Relaxed crystal structures

Li2In3SbO8 (R-3m), relaxed in r2SCAN:
{"group": "R-3m", "cell": {"a": 6.351, "c": 15.446}, "sites": [["Li", "6c", 0, 0, 0.3638], ["In", "9d", 0.5, 0, 0.5], ["Sb", "3a", 0, 0, 0], ["O", "6c", 0, 0, 0.2369], ["O", "18h", 0.1471, 0.8529, 0.078]]}

Li2In3SbO8 (P4332), relaxed in r2SCAN:
{"group": "P4_332", "cell": {"a": 8.94}, "sites": [["Li", "8c", 0.001, 0.001, 0.001], ["Sb", "4b", 0.625, 0.625, 0.625], ["In", "12d", 0.125, 0.3766, 0.8734], ["O", "8c", 0.3842, 0.3842, 0.3842], ["O", "24e", 0.1206, 0.0998, 0.3805]]}
